Relaxed crystal structures

Y4Cu4W7TeO32 (P1), relaxed in HSE06:
{"group": "P1", "cell": {"a": 7.769, "b": 11.025, "c": 7.81, "alpha": 73.77, "beta": 100.21, "gamma": 75.22}, "sites": [["Y", "1a", 0.4108, 0.75, 0.5892], ["Y", "1a", 0.0864, 0.2498, 0.9088], ["Y", "1a", 0.9094, 0.7421, 0.0792], ["Y", "1a", 0.5766, 0.2439, 0.42], ["Cu", "1a", 0.8671, 0.745, 0.6334], ["Cu", "1a", 0.6211, 0.2432, 0.8626], ["Cu", "1a", 0.3682, 0.7438, 0.1294], ["Cu", "1a", 0.1228, 0.2517, 0.3685], ["Te", "1a", 0.4473, 0.0027, 0.7888], ["W", "1a", 0.0363, 0.991, 0.7047], ["W", "1a", 0.2139, 0.4846, 0.5438], ["W", "1a", 0.2789, 0.5102, 0.9557], ["W", "1a", 0.9552, 0.007, 0.2753], ["W", "1a", 0.5454, 0.9815, 0.2178], ["W", "1a", 0.7162, 0.4775, 0.0413], ["W", "1a", 0.7754, 0.5135, 0.4503], ["O", "1a", 0.3603, 0.3873, 0.7815], ["O", "1a", 0.1263, 0.6052, 0.7205], ["O", "1a", 0.7183, 0.1008, 0.1269], ["O", "1a", 0.7763, 0.8863, 0.3719], ["O", "1a", 0.0296, 0.8851, 0.1741], ["O", "1a", 0.4566, 0.108, 0.307], ["O", "1a", 0.3157, 0.6089, 0.4647], ["O", "1a", 0.1771, 0.3856, 0.04], ["O", "1a", 0.5629, 0.127, 0.7013], ["O", "1a", 0.9438, 0.8631, 0.7981], ["O", "1a", 0.2931, 0.3699, 0.4316], ["O", "1a", 0.2015, 0.6272, 0.0662], ["O", "1a", 0.4741, 0.5891, 0.8659], ["O", "1a", 0.0158, 0.4038, 0.6289], ["O", "1a", 0.1264, 0.9014, 0.5165], ["O", "1a", 0.3667, 0.0907, 0.9664], ["O", "1a", 0.8673, 0.3881, 0.2767], ["O", "1a", 0.63, 0.6065, 0.2126], ["O", "1a", 0.212, 0.104, 0.6179], ["O", "1a", 0.2853, 0.8904, 0.8634], ["O", "1a", 0.5438, 0.8832, 0.6778], ["O", "1a", 0.9626, 0.1074, 0.8139], ["O", "1a", 0.8168, 0.6028, 0.956], ["O", "1a", 0.6754, 0.3877, 0.5298], ["O", "1a", 0.0645, 0.1261, 0.1936], ["O", "1a", 0.4296, 0.8646, 0.2922], ["O", "1a", 0.7938, 0.3609, 0.931], ["O", "1a", 0.6952, 0.6292, 0.5605], ["O", "1a", 0.9735, 0.5933, 0.3647], ["O", "1a", 0.5201, 0.3998, 0.1324], ["O", "1a", 0.6328, 0.8994, 0.0216], ["O", "1a", 0.8628, 0.0926, 0.4711]]}

Y4Cu4W7O28(SO4) (P1), relaxed in HSE06:
{"group": "P1", "cell": {"a": 7.829, "b": 10.854, "c": 7.805, "alpha": 75.79, "beta": 100.39, "gamma": 74.23}, "sites": [["Y", "1a", 0.4108, 0.75, 0.5892], ["Y", "1a", 0.0745, 0.2477, 0.877], ["Y", "1a", 0.8916, 0.7541, 0.0829], ["Y", "1a", 0.6066, 0.2477, 0.3916], ["Cu", "1a", 0.8641, 0.7608, 0.5702], ["Cu", "1a", 0.6038, 0.2478, 0.8585], ["Cu", "1a", 0.3659, 0.778, 0.0846], ["Cu", "1a", 0.1192, 0.2872, 0.2852], ["S", "1a", 0.514, 0.0047, 0.7358], ["W", "1a", 0.0427, 0.9522, 0.6911], ["W", "1a", 0.2103, 0.4785, 0.5269], ["W", "1a", 0.2604, 0.5134, 0.9395], ["W", "1a", 0.9503, 0.0151, 0.245], ["W", "1a", 0.5262, 0.996, 0.1949], ["W", "1a", 0.6986, 0.4797, 0.028], ["W", "1a", 0.769, 0.5139, 0.4388], ["O", "1a", 0.3501, 0.3815, 0.7617], ["O", "1a", 0.1133, 0.6024, 0.7061], ["O", "1a", 0.7084, 0.1134, 0.1145], ["O", "1a", 0.7811, 0.8744, 0.2923], ["O", "1a", 0.0338, 0.9004, 0.1267], ["O", "1a", 0.4911, 0.0903, 0.3449], ["O", "1a", 0.3088, 0.6057, 0.4627], ["O", "1a", 0.1605, 0.3876, 0.0188], ["O", "1a", 0.6123, 0.1023, 0.6899], ["O", "1a", 0.9157, 0.8526, 0.7792], ["O", "1a", 0.3, 0.36, 0.4142], ["O", "1a", 0.1773, 0.6289, 0.0533], ["O", "1a", 0.4633, 0.582, 0.8517], ["O", "1a", 0.012, 0.3996, 0.6055], ["O", "1a", 0.1265, 0.8971, 0.478], ["O", "1a", 0.353, 0.1155, 1.0012], ["O", "1a", 0.8404, 0.3775, 0.267], ["O", "1a", 0.6146, 0.6066, 0.2089], ["O", "1a", 0.3185, 0.0759, 0.6807], ["O", "1a", 0.2722, 0.8376, 0.8101], ["O", "1a", 0.5577, 0.8958, 0.6526], ["O", "1a", 1.0033, 0.0854, 0.7873], ["O", "1a", 0.797, 0.6067, 0.9605], ["O", "1a", 0.673, 0.3891, 0.5313], ["O", "1a", 0.0547, 0.1383, 0.1774], ["O", "1a", 0.4283, 0.8687, 0.276], ["O", "1a", 0.7879, 0.363, 0.9154], ["O", "1a", 0.6946, 0.6339, 0.5523], ["O", "1a", 0.968, 0.5859, 0.3493], ["O", "1a", 0.5023, 0.402, 0.1144], ["O", "1a", 0.5966, 0.9303, -0.0586], ["O", "1a", 0.8708, 0.0763, 0.4557]]}

YCuW2O8 (P2/c), no spin, relaxed in HSE06:
{"group": "P2/c", "cell": {"a": 4.982, "b": 5.987, "c": 11.011, "beta": 114.55}, "sites": [["Y", "2e", 0, 0.1786, 0.25], ["Cu", "2f", 0.5, 0.7569, 0.25], ["W", "4g", 0.2365, 0.3251, 0.9848], ["O", "4g", 0.1498, 0.4121, 0.6093], ["O", "4g", 0.2165, 0.1451, 0.1091], ["O", "4g", 0.2675, 0.1341, 0.8675], ["O", "4g", 0.3452, 0.3911, 0.4057]]}

Y3BiCu4W8O32 (C2), relaxed in HSE06:
{"group": "C2", "cell": {"a": 9.975, "b": 12.052, "c": 11.069, "beta": 114.68}, "sites": [["Y", "2a", 0, 0, 0], ["Y", "2a", 0, 0.5, 0], ["Y", "2b", 0, 0.1755, 0.5], ["Bi", "2b", 0, 0.6749, 0.5], ["Cu", "4c", 0.2485, 0.9581, 0.501], ["Cu", "4c", 0.2496, 0.7094, 0.9986], ["W", "4c", 0.1164, 0.2516, 0.2332], ["W", "4c", 0.118, 0.9249, 0.7363], ["W", "4c", 0.1188, 0.7501, 0.2331], ["W", "4c", 0.1196, 0.4241, 0.7377], ["O", "4c", 0.0745, 0.3832, 0.3559], ["O", "4c", 0.0751, 0.7922, 0.8579], ["O", "4c", 0.0751, 0.8806, 0.357], ["O", "4c", 0.0766, 0.2943, 0.861], ["O", "4c", 0.107, 0.1634, 0.3578], ["O", "4c", 0.108, 0.014, 0.8601], ["O", "4c", 0.1099, 0.5149, 0.8604], ["O", "4c", 0.114, 0.6582, 0.3568], ["O", "4c", 0.1312, 0.0198, 0.6188], ["O", "4c", 0.1328, 0.1557, 0.1177], ["O", "4c", 0.1337, 0.6557, 0.1156], ["O", "4c", 0.1388, 0.5161, 0.6203], ["O", "4c", 0.1713, 0.8908, 0.1529], ["O", "4c", 0.1715, 0.2829, 0.6573], ["O", "4c", 0.172, 0.3927, 0.1541], ["O", "4c", 0.175, 0.7859, 0.6579]]}

KY4Cu3W8O32 (C2), relaxed in HSE06:
{"group": "C2", "cell": {"a": 10.144, "b": 11.975, "c": 11.204, "beta": 115.28}, "sites": [["K", "2a", 0, 0, 0], ["Y", "4c", 0.2291, 0.6992, 0.0113], ["Y", "4c", 0.2432, 0.5119, 0.5021], ["Cu", "2a", 0, 0.4603, 0], ["Cu", "2b", 0, 0.2481, 0.5], ["Cu", "2b", 0, 0.7277, 0.5], ["W", "4c", 0.1216, 0.4269, 0.768], ["W", "4c", 0.1284, 0.7593, 0.2669], ["W", "4c", 0.1288, 0.9402, 0.7542], ["W", "4c", 0.1414, 0.2576, 0.2536], ["O", "4c", 0.0658, 0.2892, 0.8495], ["O", "4c", 0.0744, 0.8064, 0.8467], ["O", "4c", 0.0832, 0.3969, 0.3422], ["O", "4c", 0.0836, 0.9057, 0.343], ["O", "4c", 0.1081, 0.6674, 0.383], ["O", "4c", 0.1166, 0.6625, 0.1415], ["O", "4c", 0.1219, 0.5274, 0.8825], ["O", "4c", 0.1307, 0.0485, 0.8607], ["O", "4c", 0.1313, 0.1582, 0.3658], ["O", "4c", 0.1366, 0.0197, 0.6238], ["O", "4c", 0.14, 0.5093, 0.6444], ["O", "4c", 0.1589, 0.1762, 0.129], ["O", "4c", 0.1679, 0.8012, 0.6469], ["O", "4c", 0.1762, 0.287, 0.642], ["O", "4c", 0.1789, 0.3985, 0.147], ["O", "4c", 0.1948, 0.8668, 0.1375]]}

Y3Cu4W8AsO32 (C2), no spin, relaxed in HSE06:
{"group": "C2", "cell": {"a": 9.972, "b": 11.843, "c": 10.988, "beta": 114.17}, "sites": [["Y", "2a", 0, 0, 0], ["Y", "2a", 0, 0.5073, 0], ["Y", "2b", 0, 0.1793, 0.5], ["As", "2b", 0, 0.6341, 0.5], ["Cu", "4c", 0.2432, 0.9565, 0.504], ["Cu", "4c", 0.2499, 0.7124, 1.0043], ["W", "4c", 0.1205, 0.2511, 0.238], ["W", "4c", 0.1232, 0.9254, 0.7383], ["W", "4c", 0.1156, 0.7497, 0.2461], ["W", "4c", 0.1194, 0.423, 0.7406], ["O", "4c", 0.073, 0.3808, 0.3619], ["O", "4c", 0.0768, 0.7925, 0.8563], ["O", "4c", 0.0725, 0.8834, 0.3547], ["O", "4c", 0.0792, 0.3001, 0.8538], ["O", "4c", 0.1025, 0.1567, 0.3552], ["O", "4c", 0.1139, 0.0164, 0.8637], ["O", "4c", 0.1077, 0.5218, 0.8558], ["O", "4c", 0.104, 0.6511, 0.3633], ["O", "4c", 0.1337, 0.0224, 0.6189], ["O", "4c", 0.1297, 0.1583, 0.1146], ["O", "4c", 0.1342, 0.6608, 0.1222], ["O", "4c", 0.1229, 0.5242, 0.6079], ["O", "4c", 0.1747, 0.8962, 0.1594], ["O", "4c", 0.1775, 0.2854, 0.6499], ["O", "4c", 0.1669, 0.3974, 0.1518], ["O", "4c", 0.1816, 0.7857, 0.6619]]}

Y3Cu4W8AsO32 (C2), relaxed in HSEsol:
{"group": "C2", "cell": {"a": 9.86, "b": 11.985, "c": 10.82, "beta": 116.03}, "sites": [["Y", "2a", 0, 0, 0], ["Y", "2a", 0, 0.4907, 0], ["Y", "2b", 0, 0.1704, 0.5], ["Cu", "4c", 0.2427, 0.4816, 0.494], ["Cu", "4c", 0.2466, 0.6947, 0.9999], ["W", "4c", 0.1097, 0.9237, 0.733], ["W", "4c", 0.1163, 0.7472, 0.2354], ["W", "4c", 0.1185, 0.4173, 0.7355], ["W", "4c", 0.1234, 0.2462, 0.2414], ["As", "2b", 0, 0.6872, 0.5], ["O", "4c", 0.073, 0.2817, 0.8613], ["O", "4c", 0.0809, 0.3746, 0.3619], ["O", "4c", 0.0818, 0.7913, 0.8578], ["O", "4c", 0.0872, 0.8859, 0.3574], ["O", "4c", 0.1107, 0.0165, 0.8606], ["O", "4c", 0.111, 0.5077, 0.8636], ["O", "4c", 0.1106, 0.6657, 0.37], ["O", "4c", 0.1182, 0.1541, 0.3671], ["O", "4c", 0.1292, 0.6469, 0.1198], ["O", "4c", 0.1344, 0.0159, 0.6155], ["O", "4c", 0.1434, 0.1516, 0.1239], ["O", "4c", 0.143, 0.5071, 0.6216], ["O", "4c", 0.1466, 0.7797, 0.6306], ["O", "4c", 0.1678, 0.8827, 0.1472], ["O", "4c", 0.1697, 0.2764, 0.6579], ["O", "4c", 0.1793, 0.3827, 0.1638]]}

YCuW2O8 (P2/c), relaxed in HSEsol:
{"group": "P2/c", "cell": {"a": 4.938, "b": 5.867, "c": 10.856, "beta": 113.76}, "sites": [["Y", "2e", 0, 0.1855, 0.25], ["Cu", "2f", 0.5, 0.7675, 0.25], ["W", "4g", 0.2351, 0.3232, 0.9838], ["O", "4g", 0.1491, 0.4183, 0.6121], ["O", "4g", 0.2112, 0.1345, 0.1063], ["O", "4g", 0.2692, 0.1338, 0.8632], ["O", "4g", 0.3497, 0.3879, 0.407]]}

Y3Cu4InW8O32 (C2), no spin, relaxed in HSE06:
{"group": "C2", "cell": {"a": 9.969, "b": 11.907, "c": 10.94, "beta": 114.87}, "sites": [["Y", "2a", 0, 0, 0], ["Y", "2a", 0, 0.4986, 0], ["Y", "2b", 0, 0.1803, 0.5], ["In", "2b", 0, 0.6776, 0.5], ["Cu", "4c", 0.2512, 0.976, 0.501], ["Cu", "4c", 0.2501, 0.7105, 1.003], ["W", "4c", 0.1216, 0.2507, 0.2384], ["W", "4c", 0.1169, 0.928, 0.7337], ["W", "4c", 0.1172, 0.7531, 0.2389], ["W", "4c", 0.1173, 0.4276, 0.7328], ["O", "4c", 0.0757, 0.3827, 0.363], ["O", "4c", 0.0759, 0.7959, 0.8597], ["O", "4c", 0.0777, 0.8884, 0.3577], ["O", "4c", 0.0726, 0.2937, 0.8569], ["O", "4c", 0.1114, 0.1593, 0.3623], ["O", "4c", 0.1115, 0.0184, 0.8609], ["O", "4c", 0.1079, 0.5165, 0.8592], ["O", "4c", 0.1049, 0.6657, 0.3669], ["O", "4c", 0.1348, 0.0242, 0.6171], ["O", "4c", 0.1359, 0.1555, 0.1196], ["O", "4c", 0.1324, 0.6549, 0.1228], ["O", "4c", 0.131, 0.5261, 0.6162], ["O", "4c", 0.1729, 0.8933, 0.1561], ["O", "4c", 0.1732, 0.2861, 0.6533], ["O", "4c", 0.1741, 0.3921, 0.1584], ["O", "4c", 0.1661, 0.7842, 0.6491]]}

NaY4Cu3W8O32 (C2), relaxed in HSE06:
{"group": "C2", "cell": {"a": 10.041, "b": 11.895, "c": 11.065, "beta": 114.68}, "sites": [["Na", "2a", 0, 0, 0], ["Y", "4c", 0.2404, 0.6968, 0.0024], ["Y", "4c", 0.2445, 0.5119, 0.5009], ["Cu", "2a", 0, 0.4756, 0], ["Cu", "2b", 0, 0.2236, 0.5], ["Cu", "2b", 0, 0.7254, 0.5], ["W", "4c", 0.1263, 0.436, 0.7665], ["W", "4c", 0.1304, 0.9398, 0.7612], ["W", "4c", 0.1338, 0.7641, 0.2666], ["W", "4c", 0.1349, 0.2597, 0.2594], ["O", "4c", 0.0726, 0.2945, 0.8471], ["O", "4c", 0.0731, 0.8022, 0.8455], ["O", "4c", 0.0803, 0.9076, 0.344], ["O", "4c", 0.0805, 0.4019, 0.3424], ["O", "4c", 0.1157, 0.534, 0.883], ["O", "4c", 0.1155, 0.6697, 0.3836], ["O", "4c", 0.1196, 0.1644, 0.3762], ["O", "4c", 0.1232, 0.042, 0.8736], ["O", "4c", 0.1359, 0.6698, 0.1425], ["O", "4c", 0.1372, 0.5247, 0.6418], ["O", "4c", 0.1412, 0.0248, 0.6337], ["O", "4c", 0.1448, 0.1699, 0.1343], ["O", "4c", 0.1725, 0.3025, 0.6396], ["O", "4c", 0.1728, 0.8019, 0.6453], ["O", "4c", 0.178, 0.3942, 0.1413], ["O", "4c", 0.1847, 0.8874, 0.1403]]}

Y3Cu4ScW8O32 (C2), relaxed in HSE06:
{"group": "C2", "cell": {"a": 9.963, "b": 11.867, "c": 10.927, "beta": 114.92}, "sites": [["Y", "2a", 0, 0, 0], ["Y", "2a", 0, 0.4984, 0], ["Y", "2b", 0, 0.1807, 0.5], ["Cu", "4c", 0.2475, 0.48, 0.5005], ["Cu", "4c", 0.2495, 0.2119, 0.9959], ["Sc", "2b", 0, 0.677, 0.5], ["W", "4c", 0.1161, 0.4286, 0.7319], ["W", "4c", 0.1175, 0.7536, 0.2401], ["W", "4c", 0.1167, 0.9284, 0.7333], ["W", "4c", 0.1234, 0.2505, 0.2398], ["O", "4c", 0.0713, 0.2942, 0.8556], ["O", "4c", 0.0759, 0.7968, 0.8596], ["O", "4c", 0.0768, 0.383, 0.3643], ["O", "4c", 0.0783, 0.8899, 0.3583], ["O", "4c", 0.1035, 0.6679, 0.3686], ["O", "4c", 0.1068, 0.5175, 0.8587], ["O", "4c", 0.1117, 0.0194, 0.8605], ["O", "4c", 0.1122, 0.1583, 0.3632], ["O", "4c", 0.1274, 0.5291, 0.6151], ["O", "4c", 0.1324, 0.6551, 0.1238], ["O", "4c", 0.1359, 0.0246, 0.6169], ["O", "4c", 0.1364, 0.1555, 0.1199], ["O", "4c", 0.1638, 0.7823, 0.6474], ["O", "4c", 0.1729, 0.287, 0.6525], ["O", "4c", 0.1745, 0.3922, 0.1588], ["O", "4c", 0.1739, 0.8946, 0.1571]]}

Y3Cu4W8SbO32 (C2), relaxed in HSE06:
{"group": "C2", "cell": {"a": 9.971, "b": 11.944, "c": 11.03, "beta": 114.45}, "sites": [["Y", "2a", 0, 0, 0], ["Y", "2a", 0, 0.4978, 0], ["Y", "2b", 0, 0.6765, 0.5], ["Cu", "4c", 0.2471, 0.4612, 0.5013], ["Cu", "4c", 0.2499, 0.71, 0.9991], ["W", "4c", 0.1184, 0.2504, 0.2367], ["W", "4c", 0.1175, 0.7499, 0.2341], ["W", "4c", 0.118, 0.9249, 0.7359], ["W", "4c", 0.1191, 0.4245, 0.7363], ["Sb", "2b", 0, 0.1681, 0.5], ["O", "4c", 0.075, 0.2924, 0.8586], ["O", "4c", 0.0747, 0.3816, 0.3564], ["O", "4c", 0.0747, 0.8823, 0.3587], ["O", "4c", 0.0761, 0.7952, 0.8586], ["O", "4c", 0.106, 0.66, 0.3574], ["O", "4c", 0.1079, 0.0167, 0.8583], ["O", "4c", 0.1099, 0.5147, 0.8608], ["O", "4c", 0.1107, 0.157, 0.3601], ["O", "4c", 0.132, 0.6546, 0.1163], ["O", "4c", 0.1332, 0.0208, 0.6162], ["O", "4c", 0.1327, 0.52, 0.6181], ["O", "4c", 0.1339, 0.156, 0.1181], ["O", "4c", 0.1713, 0.8928, 0.1541], ["O", "4c", 0.1726, 0.7837, 0.6546], ["O", "4c", 0.1735, 0.3921, 0.1558], ["O", "4c", 0.1755, 0.2832, 0.659]]}

Y3Cu4W8SbO32 (C2), no spin, relaxed in HSE06:
{"group": "C2", "cell": {"a": 9.968, "b": 11.948, "c": 11.032, "beta": 114.48}, "sites": [["Y", "2a", 0, 0, 0], ["Y", "2a", 0, 0.4979, 0], ["Y", "2b", 0, 0.6762, 0.5], ["Cu", "4c", 0.2472, 0.4618, 0.5012], ["Cu", "4c", 0.2499, 0.7096, 0.999], ["W", "4c", 0.1184, 0.2503, 0.2366], ["W", "4c", 0.1175, 0.7499, 0.2341], ["W", "4c", 0.118, 0.9248, 0.7359], ["W", "4c", 0.1191, 0.4244, 0.7363], ["Sb", "2b", 0, 0.1681, 0.5], ["O", "4c", 0.0752, 0.2922, 0.8585], ["O", "4c", 0.0749, 0.3815, 0.3564], ["O", "4c", 0.0749, 0.8822, 0.3586], ["O", "4c", 0.0762, 0.7951, 0.8586], ["O", "4c", 0.1061, 0.66, 0.3575], ["O", "4c", 0.1081, 0.0165, 0.8584], ["O", "4c", 0.1099, 0.5146, 0.8608], ["O", "4c", 0.1108, 0.157, 0.3602], ["O", "4c", 0.1321, 0.6546, 0.1164], ["O", "4c", 0.1333, 0.0206, 0.6163], ["O", "4c", 0.1328, 0.5198, 0.6181], ["O", "4c", 0.1339, 0.1559, 0.1182], ["O", "4c", 0.1712, 0.8926, 0.1541], ["O", "4c", 0.1725, 0.7836, 0.6546], ["O", "4c", 0.1733, 0.3919, 0.1556], ["O", "4c", 0.1753, 0.2832, 0.6588]]}

Y4Cu4W7O29(SeO3) (P1), relaxed in HSE06:
{"group": "P1", "cell": {"a": 7.763, "b": 10.638, "c": 7.769, "alpha": 73.96, "beta": 96.79, "gamma": 76.51}, "sites": [["Y", "1a", 0.4108, 0.75, 0.5892], ["Y", "1a", 0.1084, 0.2427, 0.8953], ["Y", "1a", 0.9083, 0.7475, 0.0885], ["Y", "1a", 0.6336, 0.2336, 0.3905], ["Cu", "1a", 0.8582, 0.7382, 0.6732], ["Cu", "1a", 0.6924, 0.2144, 0.854], ["Cu", "1a", 0.3346, 0.7958, 0.0813], ["Cu", "1a", 0.1684, 0.2359, 0.3227], ["Se", "1a", 0.5258, -0.0096, 0.7505], ["W", "1a", 0.0722, 0.9837, 0.6846], ["W", "1a", 0.2077, 0.4655, 0.5385], ["W", "1a", 0.2703, 0.5033, 0.9557], ["W", "1a", 0.9636, -0.0094, 0.2661], ["W", "1a", 0.5449, 0.9902, 0.1896], ["W", "1a", 0.7051, 0.4717, 0.0323], ["W", "1a", 0.7736, 0.5113, 0.4458], ["O", "1a", 0.3171, 0.3696, 0.78], ["O", "1a", 0.1064, 0.5943, 0.7361], ["O", "1a", 0.7273, 0.1076, 0.1322], ["O", "1a", 0.7937, 0.8674, 0.2975], ["O", "1a", 0.0669, 0.8849, 0.1409], ["O", "1a", 0.4804, 0.0905, 0.3328], ["O", "1a", 0.3219, 0.5915, 0.4839], ["O", "1a", 0.1741, 0.3684, 0.0748], ["O", "1a", 0.6298, 0.1142, 0.6842], ["O", "1a", 0.9527, 0.8486, 0.7863], ["O", "1a", 0.2999, 0.3449, 0.4308], ["O", "1a", 0.2003, 0.6218, 0.068], ["O", "1a", 0.4707, 0.5763, 0.8582], ["O", "1a", 0.0006, 0.3892, 0.6128], ["O", "1a", 0.13, 0.8794, 0.4812], ["O", "1a", 0.3776, 0.0927, 0.9883], ["O", "1a", 0.8341, 0.3694, 0.2656], ["O", "1a", 0.6409, 0.6049, 0.2193], ["O", "1a", 0.1743, 0.1091, 0.551], ["O", "1a", 0.2922, 0.8587, 0.803], ["O", "1a", 0.6116, 0.8642, 0.6574], ["O", "1a", 0.9995, 0.0866, 0.8228], ["O", "1a", 0.8133, 0.602, 0.9559], ["O", "1a", 0.6584, 0.3893, 0.5313], ["O", "1a", 0.067, 0.1293, 0.1869], ["O", "1a", 0.4487, 0.8543, 0.2861], ["O", "1a", 0.7962, 0.3578, 0.9174], ["O", "1a", 0.7159, 0.631, 0.5679], ["O", "1a", 0.988, 0.5755, 0.3593], ["O", "1a", 0.5049, 0.3936, 0.1205], ["O", "1a", 0.6458, 0.9103, -0.0274], ["O", "1a", 0.8736, 0.0574, 0.4676]]}
